Relaxed structures from a DFT study of HNEtMe adsorbed on bare TiN(100)

They can include metastable forms and reference structures, such as a clean host or a free molecule. Learned potentials proposed many of the starting structures, and made any amorphous part.

A slab (C3H9N53Ti52), relaxed in r2SCAN+rVV10 with the first 52 atoms held:
117
Lattice="10.77 0 0 0 10.77 0 0 0 27" pbc="T T F"
N 0 0 5
Ti 2.071 0.414 5
N 4.142 0.828 5
Ti 6.213 1.243 5
N 8.285 1.657 5
Ti 10.356 2.071 5
N 1.657 2.485 5
Ti 3.728 2.9 5
N 5.799 3.314 5
Ti 7.87 3.728 5
N 9.941 4.142 5
Ti 1.243 4.557 5
N 3.314 4.971 5
Ti 5.385 5.385 5
N 7.456 5.799 5
Ti 9.527 6.213 5
N 0.828 6.628 5
Ti 2.9 7.042 5
N 4.971 7.456 5
Ti 7.042 7.87 5
N 9.113 8.285 5
Ti 0.414 8.699 5
N 2.485 9.113 5
Ti 4.557 9.527 5
N 6.628 9.941 5
Ti 8.699 10.356 5
Ti 0 0 7.112
N 2.071 0.414 7.112
Ti 4.142 0.828 7.112
N 6.213 1.243 7.112
Ti 8.285 1.657 7.112
N 10.356 2.071 7.112
Ti 1.657 2.485 7.112
N 3.728 2.9 7.112
Ti 5.799 3.314 7.112
N 7.87 3.728 7.112
Ti 9.941 4.142 7.112
N 1.243 4.557 7.112
Ti 3.314 4.971 7.112
N 5.385 5.385 7.112
Ti 7.456 5.799 7.112
N 9.527 6.213 7.112
Ti 0.828 6.628 7.112
N 2.9 7.042 7.112
Ti 4.971 7.456 7.112
N 7.042 7.87 7.112
Ti 9.113 8.285 7.112
N 0.414 8.699 7.112
Ti 2.485 9.113 7.112
N 4.557 9.527 7.112
Ti 6.628 9.941 7.112
N 8.699 10.356 7.112
Ti 2.072 0.414 9.22
N 4.143 0.828 9.237
Ti 6.214 1.245 9.22
N 8.286 1.654 9.242
Ti 10.355 2.069 9.217
N 1.656 2.486 9.237
Ti 3.728 2.901 9.22
N 5.8 3.314 9.238
Ti 7.87 3.732 9.22
N 9.94 4.146 9.239
Ti 1.242 4.557 9.22
N 3.314 4.972 9.238
Ti 5.385 5.385 9.221
N 7.456 5.8 9.234
Ti 9.523 6.231 9.233
N 0.827 6.628 9.237
Ti 2.897 7.042 9.217
N 4.974 7.457 9.238
Ti 7.06 7.872 9.231
N 9.113 8.284 9.245
Ti 0.396 8.695 9.232
N 2.482 9.112 9.238
Ti 4.56 9.528 9.218
N 6.63 9.941 9.238
Ti 8.702 10.338 9.234
N -0.001 10.768 9.239
Ti 0.005 0.008 11.224
Ti 4.14 0.828 11.228
Ti 8.285 1.664 11.229
Ti 1.657 2.488 11.228
Ti 5.8 3.312 11.229
Ti 9.942 4.14 11.225
Ti 3.316 4.972 11.229
Ti 7.448 5.794 11.228
Ti 0.836 6.625 11.226
Ti 4.965 7.457 11.223
Ti 2.49 9.115 11.224
Ti 6.622 9.948 11.225
Ti 9.113 8.267 11.331
N 2.072 0.416 11.384
N 6.212 1.245 11.383
N 10.358 2.072 11.384
N 3.728 2.9 11.384
N 7.87 3.726 11.387
N 1.244 4.555 11.385
N 5.381 5.385 11.385
N 9.534 6.202 11.378
N 2.9 7.042 11.387
N 7.03 7.866 11.366
N 0.425 8.703 11.376
N 4.557 9.529 11.387
N 8.695 10.367 11.394
H 8.057 5.989 13.586
N 9.12 8.388 13.684
H 9.149 9.406 13.686
H 7.05 8.401 13.84
H 0.429 8.384 13.923
H 10.423 6.816 14.177
C 10.329 7.89 14.353
C 7.891 7.99 14.401
C 7.747 6.482 14.514
H 6.712 6.21 14.726
H 8.375 6.065 15.303
H 10.303 8.066 15.436
H 7.883 8.434 15.406

A slab (C3H9N53Ti52), relaxed in r2SCAN+rVV10 with the first 52 atoms held:
117
Lattice="10.77 0 0 0 10.77 0 0 0 27" pbc="T T F"
N 0 0 5
Ti 2.071 0.414 5
N 4.142 0.828 5
Ti 6.213 1.243 5
N 8.285 1.657 5
Ti 10.356 2.071 5
N 1.657 2.485 5
Ti 3.728 2.9 5
N 5.799 3.314 5
Ti 7.87 3.728 5
N 9.941 4.142 5
Ti 1.243 4.557 5
N 3.314 4.971 5
Ti 5.385 5.385 5
N 7.456 5.799 5
Ti 9.527 6.213 5
N 0.828 6.628 5
Ti 2.9 7.042 5
N 4.971 7.456 5
Ti 7.042 7.87 5
N 9.113 8.285 5
Ti 0.414 8.699 5
N 2.485 9.113 5
Ti 4.557 9.527 5
N 6.628 9.941 5
Ti 8.699 10.356 5
Ti 0 0 7.112
N 2.071 0.414 7.112
Ti 4.142 0.828 7.112
N 6.213 1.243 7.112
Ti 8.285 1.657 7.112
N 10.356 2.071 7.112
Ti 1.657 2.485 7.112
N 3.728 2.9 7.112
Ti 5.799 3.314 7.112
N 7.87 3.728 7.112
Ti 9.941 4.142 7.112
N 1.243 4.557 7.112
Ti 3.314 4.971 7.112
N 5.385 5.385 7.112
Ti 7.456 5.799 7.112
N 9.527 6.213 7.112
Ti 0.828 6.628 7.112
N 2.9 7.042 7.112
Ti 4.971 7.456 7.112
N 7.042 7.87 7.112
Ti 9.113 8.285 7.112
N 0.414 8.699 7.112
Ti 2.485 9.113 7.112
N 4.557 9.527 7.112
Ti 6.628 9.941 7.112
N 8.699 10.356 7.112
N -0.001 0 9.239
Ti 2.069 0.414 9.217
N 4.146 0.83 9.241
Ti 6.231 1.246 9.232
N 8.285 1.657 9.243
Ti 10.338 2.069 9.231
N 1.653 2.484 9.239
Ti 3.729 2.9 9.217
N 5.8 3.314 9.238
Ti 7.874 3.71 9.231
N 9.941 4.141 9.236
Ti 1.242 4.556 9.221
N 3.313 4.97 9.238
Ti 5.385 5.386 9.22
N 7.457 5.796 9.24
Ti 9.527 6.21 9.22
N 0.827 6.627 9.238
Ti 2.899 7.042 9.22
N 4.971 7.457 9.238
Ti 7.042 7.874 9.218
N 9.112 8.287 9.238
Ti 0.414 8.697 9.22
N 2.485 9.114 9.238
Ti 4.555 9.528 9.221
N 6.628 9.943 9.237
Ti 8.696 10.373 9.229
Ti 4.137 0.829 11.229
Ti 1.66 2.485 11.226
Ti 5.79 3.32 11.222
Ti 9.945 4.145 11.225
Ti 3.31 4.971 11.228
Ti 7.455 5.805 11.226
Ti 0.827 6.629 11.229
Ti 4.971 7.454 11.228
Ti 9.113 8.281 11.225
Ti 2.487 9.114 11.229
Ti 6.623 9.937 11.224
Ti 0.006 10.766 11.226
Ti 8.294 1.653 11.328
N 2.072 0.413 11.386
N 6.202 1.24 11.39
N 10.367 2.072 11.381
N 3.727 2.901 11.385
N 7.864 3.738 11.377
N 1.243 4.557 11.385
N 5.382 5.387 11.384
N 9.527 6.213 11.387
N 2.899 7.042 11.384
N 7.041 7.871 11.388
N 0.415 8.697 11.385
N 4.554 9.526 11.384
N 8.704 10.345 11.367
N 8.177 1.729 13.669
H 7.213 2.055 13.72
H 8.888 3.691 13.777
H 7.608 10.506 13.794
H 10.084 2.435 14.161
H 9.263 0.054 14.253
C 9.044 2.739 14.289
C 8.239 0.428 14.358
H 8.838 2.885 15.353
C 7.808 0.441 15.817
H 6.804 0.859 15.921
H 7.783 10.189 16.2
H 8.486 1.012 16.451

A slab (C3H9N53Ti52), relaxed in r2SCAN+rVV10 with the first 52 atoms held:
117
Lattice="10.77 0 0 0 10.77 0 0 0 27" pbc="T T F"
N 0 0 5
Ti 2.071 0.414 5
N 4.142 0.828 5
Ti 6.213 1.243 5
N 8.285 1.657 5
Ti 10.356 2.071 5
N 1.657 2.485 5
Ti 3.728 2.9 5
N 5.799 3.314 5
Ti 7.87 3.728 5
N 9.941 4.142 5
Ti 1.243 4.557 5
N 3.314 4.971 5
Ti 5.385 5.385 5
N 7.456 5.799 5
Ti 9.527 6.213 5
N 0.828 6.628 5
Ti 2.9 7.042 5
N 4.971 7.456 5
Ti 7.042 7.87 5
N 9.113 8.285 5
Ti 0.414 8.699 5
N 2.485 9.113 5
Ti 4.557 9.527 5
N 6.628 9.941 5
Ti 8.699 10.356 5
Ti 0 0 7.112
N 2.071 0.414 7.112
Ti 4.142 0.828 7.112
N 6.213 1.243 7.112
Ti 8.285 1.657 7.112
N 10.356 2.071 7.112
Ti 1.657 2.485 7.112
N 3.728 2.9 7.112
Ti 5.799 3.314 7.112
N 7.87 3.728 7.112
Ti 9.941 4.142 7.112
N 1.243 4.557 7.112
Ti 3.314 4.971 7.112
N 5.385 5.385 7.112
Ti 7.456 5.799 7.112
N 9.527 6.213 7.112
Ti 0.828 6.628 7.112
N 2.9 7.042 7.112
Ti 4.971 7.456 7.112
N 7.042 7.87 7.112
Ti 9.113 8.285 7.112
N 0.414 8.699 7.112
Ti 2.485 9.113 7.112
N 4.557 9.527 7.112
Ti 6.628 9.941 7.112
N 8.699 10.356 7.112
N 0 -0.001 9.239
Ti 2.071 0.414 9.222
N 4.142 0.828 9.24
Ti 6.213 1.243 9.218
N 8.284 1.657 9.239
Ti 10.356 2.071 9.221
N 1.657 2.485 9.239
Ti 3.728 2.901 9.22
N 5.799 3.315 9.24
Ti 7.87 3.731 9.224
N 9.941 4.142 9.24
Ti 1.242 4.556 9.221
N 3.314 4.971 9.239
Ti 5.387 5.39 9.227
N 7.456 5.799 9.238
Ti 9.524 6.213 9.222
N 0.829 6.628 9.239
Ti 2.904 7.042 9.224
N 4.971 7.456 9.237
Ti 7.039 7.868 9.228
N 9.113 8.284 9.237
Ti 0.415 8.698 9.222
N 2.486 9.113 9.24
Ti 4.557 9.523 9.226
N 6.628 9.941 9.237
Ti 8.7 10.355 9.223
Ti 10.769 0 11.231
Ti 4.142 0.829 11.23
Ti 8.285 1.658 11.231
Ti 1.657 2.485 11.23
Ti 5.799 3.312 11.23
Ti 9.942 4.142 11.23
Ti 3.312 4.968 11.229
Ti 7.458 5.8 11.24
Ti 0.83 6.627 11.229
Ti 4.967 7.455 11.243
Ti 9.118 8.283 11.229
Ti 2.484 9.113 11.231
Ti 6.627 9.949 11.223
N 2.071 0.415 11.383
N 6.213 1.243 11.382
N 10.356 2.071 11.383
N 3.727 2.899 11.383
N 7.871 3.727 11.385
N 1.242 4.556 11.384
N 5.383 5.379 11.373
N 9.53 6.213 11.375
N 2.897 7.041 11.384
N 7.044 7.873 11.38
N 0.415 8.698 11.384
N 4.557 9.53 11.385
N 8.698 10.357 11.386
H 5.16 6.884 13.569
H 7.455 6.159 13.686
H 9.308 7.913 13.933
H 7.005 8.542 13.861
H 4.725 8.477 14.275
C 5.323 7.578 14.424
H 9.713 6.348 14.631
C 7.593 6.779 14.607
N 6.714 7.927 14.617
C 9.041 7.202 14.725
H 4.941 7.052 15.303
H 7.315 6.12 15.437
H 9.219 7.7 15.679

A slab (C3H9N53Ti52), relaxed in rev-vdW-DF2 with the first 52 atoms held:
117
Lattice="10.7851 0 0 0 10.7851 0 0 0 27.0378" pbc="T T F"
N 0 0 5.007
Ti 2.074 0.415 5.007
N 4.148 0.829 5.007
Ti 6.222 1.245 5.007
N 8.297 1.659 5.007
Ti 10.37 2.074 5.007
N 1.659 2.489 5.007
Ti 3.733 2.904 5.007
N 5.807 3.319 5.007
Ti 7.881 3.733 5.007
N 9.955 4.148 5.007
Ti 1.245 4.563 5.007
N 3.319 4.978 5.007
Ti 5.393 5.393 5.007
N 7.466 5.807 5.007
Ti 9.54 6.222 5.007
N 0.829 6.637 5.007
Ti 2.904 7.052 5.007
N 4.978 7.466 5.007
Ti 7.052 7.881 5.007
N 9.126 8.297 5.007
Ti 0.415 8.711 5.007
N 2.489 9.126 5.007
Ti 4.563 9.54 5.007
N 6.637 9.955 5.007
Ti 8.711 10.37 5.007
Ti 0 0 7.122
N 2.074 0.415 7.122
Ti 4.148 0.829 7.122
N 6.222 1.245 7.122
Ti 8.297 1.659 7.122
N 10.37 2.074 7.122
Ti 1.659 2.489 7.122
N 3.733 2.904 7.122
Ti 5.807 3.319 7.122
N 7.881 3.733 7.122
Ti 9.955 4.148 7.122
N 1.245 4.563 7.122
Ti 3.319 4.978 7.122
N 5.393 5.393 7.122
Ti 7.466 5.807 7.122
N 9.54 6.222 7.122
Ti 0.829 6.637 7.122
N 2.904 7.052 7.122
Ti 4.978 7.466 7.122
N 7.052 7.881 7.122
Ti 9.126 8.297 7.122
N 0.415 8.711 7.122
Ti 2.489 9.126 7.122
N 4.563 9.54 7.122
Ti 6.637 9.955 7.122
N 8.711 10.37 7.122
Ti 2.075 0.415 9.229
Ti 6.223 1.246 9.229
Ti 10.37 2.073 9.227
Ti 3.733 2.905 9.229
Ti 7.881 3.737 9.229
Ti 1.244 4.563 9.229
Ti 5.392 5.393 9.23
N 7.466 5.808 9.247
Ti 9.536 6.24 9.243
Ti 2.901 7.051 9.226
Ti 7.07 7.884 9.24
Ti 0.396 8.707 9.241
Ti 4.566 9.541 9.227
Ti 8.714 10.352 9.244
N 4.149 0.83 9.251
N 8.297 1.656 9.255
N 1.658 2.489 9.251
N 5.808 3.319 9.252
N 9.954 4.152 9.252
N 3.318 4.979 9.252
N 0.828 6.637 9.25
N 4.981 7.468 9.251
N 9.126 8.296 9.256
N 2.486 9.125 9.251
N 6.639 9.956 9.251
N 0 10.784 9.252
Ti 0.005 0.009 11.239
Ti 4.146 0.83 11.243
Ti 8.297 1.666 11.245
Ti 1.659 2.492 11.243
Ti 5.808 3.317 11.243
Ti 9.956 4.146 11.241
Ti 3.32 4.979 11.244
Ti 7.459 5.802 11.24
Ti 0.837 6.633 11.24
Ti 4.972 7.467 11.238
Ti 2.494 9.128 11.239
Ti 6.631 9.962 11.239
Ti 9.126 8.277 11.344
N 2.075 0.417 11.398
N 6.221 1.246 11.397
N 10.372 2.075 11.398
N 3.733 2.904 11.398
N 7.88 3.732 11.4
N 1.246 4.562 11.398
N 5.39 5.393 11.398
N 9.546 6.211 11.396
N 2.904 7.052 11.4
N 7.04 7.877 11.383
N 0.425 8.715 11.39
N 4.563 9.542 11.4
N 8.708 10.382 11.408
H 7.944 6.033 13.663
N 9.142 8.427 13.709
H 9.183 9.454 13.681
H 0.447 8.408 13.936
H 7.061 8.483 13.873
H 10.437 6.844 14.239
C 10.352 7.931 14.386
C 7.905 8.067 14.444
C 7.725 6.564 14.604
H 6.693 6.332 14.9
H 8.399 6.142 15.364
H 7.909 8.543 15.444
H 10.335 8.139 15.472

A slab (C3H9N53Ti52), relaxed in vdW-DF2 with the first 52 atoms held:
117
Lattice="11.0371 0 0 0 11.0371 0 0 0 27.6696" pbc="T T F"
N 0 0 5.124
Ti 2.122 0.424 5.124
N 4.245 0.849 5.124
Ti 6.367 1.274 5.124
N 8.491 1.698 5.124
Ti 10.613 2.122 5.124
N 1.698 2.547 5.124
Ti 3.821 2.972 5.124
N 5.943 3.396 5.124
Ti 8.065 3.821 5.124
N 10.188 4.245 5.124
Ti 1.274 4.67 5.124
N 3.396 5.094 5.124
Ti 5.519 5.519 5.124
N 7.641 5.943 5.124
Ti 9.763 6.367 5.124
N 0.849 6.792 5.124
Ti 2.972 7.217 5.124
N 5.094 7.641 5.124
Ti 7.217 8.065 5.124
N 9.339 8.491 5.124
Ti 0.424 8.915 5.124
N 2.547 9.339 5.124
Ti 4.67 9.763 5.124
N 6.792 10.188 5.124
Ti 8.915 10.613 5.124
Ti 0 0 7.288
N 2.122 0.424 7.288
Ti 4.245 0.849 7.288
N 6.367 1.274 7.288
Ti 8.491 1.698 7.288
N 10.613 2.122 7.288
Ti 1.698 2.547 7.288
N 3.821 2.972 7.288
Ti 5.943 3.396 7.288
N 8.065 3.821 7.288
Ti 10.188 4.245 7.288
N 1.274 4.67 7.288
Ti 3.396 5.094 7.288
N 5.519 5.519 7.288
Ti 7.641 5.943 7.288
N 9.763 6.367 7.288
Ti 0.849 6.792 7.288
N 2.972 7.217 7.288
Ti 5.094 7.641 7.288
N 7.217 8.065 7.288
Ti 9.339 8.491 7.288
N 0.424 8.915 7.288
Ti 2.547 9.339 7.288
N 4.67 9.763 7.288
Ti 6.792 10.188 7.288
N 8.915 10.613 7.288
Ti 2.123 0.425 9.446
Ti 6.369 1.276 9.446
Ti 10.612 2.12 9.444
Ti 3.82 2.972 9.447
Ti 8.066 3.825 9.445
Ti 1.274 4.669 9.446
Ti 5.518 5.519 9.447
Ti 2.968 7.216 9.442
Ti 4.675 9.764 9.443
N 4.245 0.849 9.477
N 8.492 1.695 9.484
N 1.697 2.547 9.477
N 5.944 3.396 9.478
N 10.187 4.249 9.48
N 3.396 5.095 9.478
N 7.641 5.944 9.473
Ti 9.759 6.391 9.465
N 0.848 6.792 9.477
N 5.097 7.643 9.479
Ti 7.241 8.069 9.464
N 9.339 8.49 9.484
Ti 0.399 8.911 9.465
N 2.544 9.338 9.479
N 6.794 10.189 9.479
Ti 8.919 10.588 9.467
N -0.001 11.036 9.479
Ti 0.007 0.012 11.509
Ti 4.24 0.849 11.513
Ti 8.492 1.706 11.516
Ti 1.698 2.552 11.513
Ti 5.943 3.391 11.514
Ti 10.189 4.245 11.511
Ti 3.401 5.095 11.514
Ti 7.631 5.932 11.508
Ti 0.861 6.786 11.509
Ti 5.089 7.643 11.508
Ti 2.552 9.34 11.508
Ti 6.783 10.199 11.509
N 7.203 8.061 11.643
Ti 9.339 8.467 11.631
N 0.437 8.918 11.647
N 2.123 0.427 11.653
N 6.365 1.275 11.652
N 10.615 2.124 11.653
N 3.821 2.972 11.652
N 8.064 3.819 11.655
N 1.276 4.668 11.653
N 5.516 5.518 11.654
N 9.769 6.356 11.655
N 2.972 7.216 11.655
N 4.669 9.765 11.655
N 8.911 10.627 11.664
H 9.297 9.673 14.034
H 8.127 6.176 14.066
N 9.331 8.652 14.075
H 7.244 8.586 14.28
H 0.386 8.806 14.319
H 10.767 7.202 14.662
C 8.108 8.221 14.838
C 10.593 8.273 14.777
C 8.005 6.701 15.017
H 7.024 6.445 15.424
H 8.764 6.314 15.699
H 10.55 8.511 15.848
H 8.105 8.703 15.826
